Relaxed surfaces of WLi3O5H (P-1)

Miller indices refer to the conventional cell with roughly a = 10.9 Å, b = 7.5 Å, c = 5.2 Å, alpha = 108.5°, beta = 103.4°, gamma = 102.2°. A slab's termination, or an adsorbate's site, needn't be the most stable one. Unless it was free, the lattice is the bulk crystal's, which may come from another functional.

A (010) slab (8 H, 24 Li, 40 O and 8 W atoms), relaxed in r2SCAN:
80
Lattice="5.2502 0 0 2.5237 10.6358 0 0 0 27.2184" pbc="T T F"
O 5.136 2.563 7.433
H 3.124 6.945 7.426
O 6.271 7.924 7.398
Li 3.388 3.512 7.721
Li 4.583 8.863 7.712
O 1.804 4.628 8.03
O 3.004 9.956 8.069
O 3.52 7.296 8.235
Li 4.35 0.952 8.269
Li 5.402 6.354 8.333
O 2.409 2.099 8.666
W 5.927 3.439 8.785
W 7.12 8.728 8.772
O 4.536 4.589 9.083
O 5.751 9.871 9.124
Li 1.623 0.402 9.289
Li 2.89 5.732 9.311
H 2.885 2.231 9.501
O 6.445 7.008 9.787
O 5.107 1.755 9.858
O 2.596 8.818 10.585
O 1.255 3.574 10.656
H 4.807 8.295 10.981
Li 4.848 4.824 11.124
Li 6.1 10.183 11.169
O 1.964 0.758 11.298
O 3.235 6.057 11.31
W 0.565 1.864 11.647
W 1.83 7.154 11.622
O 5.31 8.467 11.791
O 4.149 3.239 12.111
Li 2.335 4.247 12.23
Li 3.556 9.638 12.309
O 4.713 0.607 12.388
O 5.975 5.927 12.393
Li 3.096 1.696 12.835
Li 4.374 7.057 12.869
H 4.381 3.592 12.982
O 1.342 2.653 13.083
O 2.518 8.013 13.054
O 4.046 10.183 14.136
O 2.87 4.822 14.164
H 6.258 9.243 14.237
Li 6.264 5.778 14.35
Li 5.018 0.504 14.383
O 3.402 1.592 14.831
O 4.663 6.908 14.825
Li 1.832 3.197 14.91
Li 3.053 8.588 14.988
O 6.489 9.597 15.108
O 5.329 4.368 15.427
W 2.299 0.336 15.572
W 3.558 5.681 15.596
O 0.9 1.441 15.92
O 2.153 6.778 15.908
Li 4.539 2.652 16.049
Li 5.79 8.012 16.094
H 5.832 4.54 16.237
O 2.792 4.017 16.634
O 4.133 9.261 16.563
O 3.008 0.445 17.361
O 4.193 5.827 17.432
H 7.753 10.604 17.718
Li 1.242 1.797 17.93
Li 2.498 7.103 17.907
O 4.887 2.964 18.095
O 6.103 8.246 18.136
W 3.518 4.107 18.446
W 4.711 9.396 18.434
O 0.456 0.101 18.552
Li 3.765 1.247 18.949
Li 5.237 6.482 18.886
O 1.868 5.54 18.984
O 2.384 2.879 19.15
O 3.584 8.207 19.188
Li 6.056 3.973 19.506
Li 7.251 9.323 19.497
O 4.367 4.911 19.821
H 2.264 5.891 19.792
O 5.502 10.273 19.786

A (01-1) slab (12 H, 36 Li, 60 O and 12 W atoms), relaxed in r2SCAN:
120
Lattice="7.6654 0 0 3.6707 10.175 0 0 0 29.3415" pbc="T T F"
H 7.319 7.784 6.871
H 1.355 2.493 7.007
O 7.596 7.267 7.625
O 1.973 2.165 7.661
Li 2.053 0.398 8.224
Li 7.711 5.513 8.181
O 7.482 9.793 8.429
Li 9.481 9.978 8.446
O 1.825 4.734 8.457
Li 3.809 4.898 8.47
O 5.762 4.999 8.581
O 3.792 10.084 8.573
W 1.927 3.235 9.447
W 7.609 8.298 9.431
O 3.745 3.021 9.518
Li 5.756 3.03 9.543
O 9.432 8.125 9.503
O 7.71 2.754 9.567
O 5.709 7.838 9.614
Li 3.763 8.122 9.566
O 5.858 1.032 10
O 3.884 6.124 10.131
O 7.577 6.306 10.065
W 7.659 0.763 10.163
O 1.868 1.232 10.197
W 5.682 5.851 10.176
Li 3.925 1.004 10.358
Li 9.527 6.095 10.413
O 1.848 4.024 11.107
O 7.539 9.104 11.088
O 5.774 4.317 11.184
O 3.76 9.413 11.181
Li 3.884 3.593 11.475
Li 9.521 8.663 11.476
Li 7.623 3.615 11.592
Li 5.606 8.707 11.574
O 7.426 1.719 12.14
H 2.811 1.672 12.199
H 3.075 6.814 12.237
O 5.815 6.798 12.16
H 6.471 1.766 12.298
H 6.766 6.891 12.329
O 9.779 6.857 12.337
O 3.762 1.756 12.368
Li 1.955 4.958 12.908
Li 7.66 10.02 12.882
Li 5.626 5.01 13.045
Li 3.648 10.093 13.025
O 3.79 4.272 13.345
O 7.688 4.525 13.378
O 9.449 9.345 13.352
O 5.716 9.645 13.366
Li 7.709 2.439 14.094
Li 5.658 7.54 14.158
O 5.655 2.381 14.315
W 3.881 2.742 14.331
O 7.723 7.305 14.282
W 9.579 7.814 14.336
O 2.012 2.252 14.397
O 3.701 7.508 14.414
O 7.817 0.539 14.928
O 9.506 5.795 14.944
W 1.94 0.233 15.005
W 7.637 5.305 15.011
O 5.864 5.667 15.026
O 3.795 0.743 15.059
Li 5.86 0.508 15.184
Li 3.81 5.609 15.248
O 3.83 3.522 15.964
O 7.728 3.775 15.996
O 9.473 8.577 15.976
O 5.74 8.878 15.989
Li 5.892 3.038 16.297
Li 3.876 8.129 16.317
Li 1.898 3.09 16.433
Li 7.529 8.202 16.459
O 1.739 1.19 17.004
H 4.753 1.156 17.012
H 5.047 6.281 17.044
O 7.756 6.291 16.973
H 0.778 1.234 17.104
H 8.708 6.376 17.143
O 5.703 1.249 17.182
O 4.092 6.329 17.201
Li 3.896 4.433 17.749
Li 9.583 9.515 17.768
Li 7.635 4.455 17.866
Li 5.667 9.56 17.866
O 5.744 3.73 18.158
O 2.005 4.024 18.235
O 3.764 8.809 18.161
O 7.65 9.118 18.253
Li 1.991 1.952 18.929
Li 7.593 7.043 18.984
O 9.65 6.816 19.145
O 7.635 1.923 19.21
W 5.836 2.196 19.166
W 3.859 7.284 19.178
O 3.941 1.741 19.277
O 5.66 7.015 19.342
O 5.809 0.209 19.727
Li 5.762 5.017 19.798
O 7.773 5.027 19.824
O 3.808 5.293 19.775
Li 3.76 10.101 19.775
O 5.756 10.097 19.839
W 1.926 4.812 19.895
W 7.58 9.924 19.91
O 5.757 3.048 20.76
O 3.731 8.139 20.769
Li 7.709 3.149 20.871
O 2.028 3.314 20.885
Li 5.708 8.244 20.895
O 7.707 8.429 20.913
Li 9.465 7.65 21.117
Li 3.808 2.534 21.16
O 3.922 0.78 21.717
O 9.545 5.883 21.681
H 2.497 5.555 22.335
H 4.199 0.263 22.471

A (1-10) slab (8 H, 24 Li, 40 O and 8 W atoms), relaxed in r2SCAN with the first 36 atoms held:
80
Lattice="5.2502 0 0 -0.3407 10.8115 0 0 0 29.1738" pbc="T T F"
Li 4.832 3.2 11.678
O 1.338 0.275 11.819
O 1.236 5.777 11.99
Li 2.343 2.056 12.177
H 4.39 1.073 12.335
W 1.961 7.733 12.316
O 3.064 9.171 12.526
O 3.239 4.042 12.581
O 0.729 3.269 13.332
O 0.56 8.371 13.277
W 1.826 4.712 13.494
Li 1.482 10.385 13.593
H 4.822 6.02 13.707
O 2.652 6.659 13.76
O 2.874 1.3 14.021
Li 4.204 9.238 14.133
Li 4.369 3.859 14.402
O 0.071 5.634 14.444
O 0.067 0.153 14.73
Li 1.019 1.928 14.772
Li 0.844 7.361 15.04
O 2.514 4.487 15.152
O 2.395 9.939 15.413
H 0.225 10.578 15.467
Li 3.565 6.213 15.581
W 3.562 1.075 15.68
O 4.66 2.518 15.842
O 4.487 8.227 15.897
O 2.149 1.745 16.593
O 1.983 7.428 16.648
H 0.998 4.714 16.839
W 3.087 8.866 16.857
Li 3.045 3.731 16.997
O 4.153 0.01 17.184
O 4.05 5.512 17.354
Li 0.556 2.587 17.495
H 1.498 2.326 6.889
O 4.826 4.078 7.423
O 1.951 2.688 7.653
Li 2.997 4.25 7.714
Li 3.05 1.452 8.571
O 4.869 1.759 8.88
W 0.449 3.64 8.9
O 1.755 4.902 9.056
O 1.958 0.015 9.219
Li 0.773 9.108 9.241
O 4.461 9.985 9.987
O 4.545 4.337 10.107
W 0.584 0.693 10.213
H 3.212 7.178 10.174
O 1.338 2.526 10.436
Li 0.083 6.085 10.57
Li 2.822 4.949 10.727
O 1.169 7.979 10.675
Li 2.793 10.527 10.932
O 3.598 6.964 11.032
Li 4.665 8.657 11.441
O 4.154 1.373 11.45
O 1.234 4.414 17.724
Li 0.383 7.942 17.733
O 1.449 9.635 18.142
Li 2.254 6.071 18.242
Li 2.566 0.838 18.447
O 3.878 8.62 18.499
Li -0.286 10.514 18.604
O 4.05 3.261 18.737
W 4.804 5.094 18.96
H 1.835 9.421 19
O 0.843 1.45 19.067
O 0.586 6.613 19.187
Li 4.274 7.491 19.933
O 3.43 5.773 19.955
O 3.633 0.885 20.118
W 4.939 2.147 20.274
O 0.519 4.028 20.294
Li 2.338 4.335 20.603
Li 2.391 1.537 21.46
O 3.437 3.099 21.521
O 0.562 1.709 21.751
H 3.89 3.461 22.284

A (2-10) slab (12 H, 36 Li, 60 O and 12 W atoms), relaxed in r2SCAN:
120
Lattice="5.2502 0 0 2.045 14.8918 0 0 0 29.329" pbc="T T F"
H 5.505 10.276 7.584
Li 3.21 12.767 7.765
Li 1.271 5.256 8.056
Li 3.326 0.781 8.229
Li 1.552 8.339 8.34
O 5.559 6.834 8.423
O 5.884 9.942 8.399
O 3.557 11.149 8.486
O 5.485 3.767 8.582
O 4.087 14.283 8.561
O 6.898 13.208 8.841
O 2.544 2.37 8.93
O 2.98 5.746 8.92
O 3.367 8.528 8.856
O 5.074 1.112 8.965
Li 3.605 3.973 9.299
Li 1.723 11.261 9.363
W 4.188 6.953 9.583
H 3.095 2.057 9.668
W 2.675 14.438 9.721
W 4.266 10.162 9.828
W 0.736 2.748 9.984
Li 5.212 13.232 9.982
Li 1.617 5.76 10.532
O 5.054 8.57 10.628
H 1.982 8.031 10.661
O 5.404 11.331 10.654
O 1.319 1.114 10.901
O 1.742 3.924 10.931
O 4.498 2.917 11.026
O 4.921 6.016 10.964
O 2.897 10.328 11.005
O 3.453 13.434 11.016
O 2.509 7.332 11.074
O 6.249 14.51 11.14
H 6.474 13.849 11.811
Li 6.555 10.733 12.149
Li 4.433 14.829 12.116
Li 4.865 1.185 12.182
Li 5.844 7.376 12.232
Li 3.86 11.98 12.22
Li 2.965 3.248 12.28
Li 5.401 4.456 12.349
Li 3.248 8.679 12.254
H 3.378 5.471 12.649
O 3.605 4.811 13.321
O 3.254 1.547 13.374
O 1.632 9.045 13.352
O 4.905 13.339 13.404
O 1.156 5.915 13.454
O 2.084 12.004 13.481
O 1.211 3.342 13.65
O 0.737 0.517 13.713
O 4.397 7.972 13.676
O 4.761 10.764 13.68
H 2.581 11.32 13.957
Li 3.049 13.55 14.336
Li 4.665 6.102 14.429
W 1.843 1.724 14.498
W 5.497 9.182 14.51
W 1.942 4.941 14.769
W 5.595 12.399 14.78
Li 4.39 0.573 14.943
Li 2.773 8.021 14.85
H 4.858 2.803 15.322
O 2.678 3.359 15.598
O 3.041 6.151 15.602
O 6.228 10.781 15.629
O 6.702 13.606 15.566
O 5.355 2.119 15.797
O 6.283 8.208 15.825
O 2.534 0.785 15.875
O 5.807 5.078 15.927
O 4.185 12.576 15.904
O 3.833 9.312 15.958
H 4.061 8.652 16.63
Li 2.038 9.668 16.93
Li 4.191 5.444 17.024
Li 1.595 6.747 17.047
Li 4.474 10.876 16.998
Li 3.579 2.143 17.059
Li 0.884 3.39 17.129
Li 2.574 12.938 17.096
Li 5.051 14.186 17.163
H 0.965 0.274 17.467
O 3.235 14.505 18.139
O 4.929 6.791 18.205
O 3.986 0.689 18.263
O 4.542 3.795 18.274
O 2.518 8.107 18.315
O 5.696 10.199 18.348
O 2.94 11.206 18.252
O 6.12 13.009 18.377
O 2.035 2.792 18.625
H 5.457 6.092 18.618
O 2.384 5.553 18.651
Li 5.822 8.363 18.747
Li 2.227 0.891 19.297
W 6.703 11.375 19.295
W 3.173 3.961 19.451
H 4.344 12.066 19.611
W 6.809 14.577 19.557
W 3.251 7.17 19.695
Li 0.465 2.862 19.916
Li 3.833 10.15 19.979
O 4.895 11.754 20.349
O 2.364 13.011 20.314
O 0.541 0.915 20.438
O 4.072 5.595 20.423
O 4.459 8.377 20.359
O 1.954 10.356 20.697
O 5.396 14.732 20.718
O 3.881 2.974 20.793
O 1.555 4.181 20.88
Li 5.887 5.784 20.939
O 1.879 7.289 20.855
Li 4.113 13.342 21.049
Li 6.168 8.867 21.223
Li 4.228 1.356 21.514
H 1.934 3.847 21.695
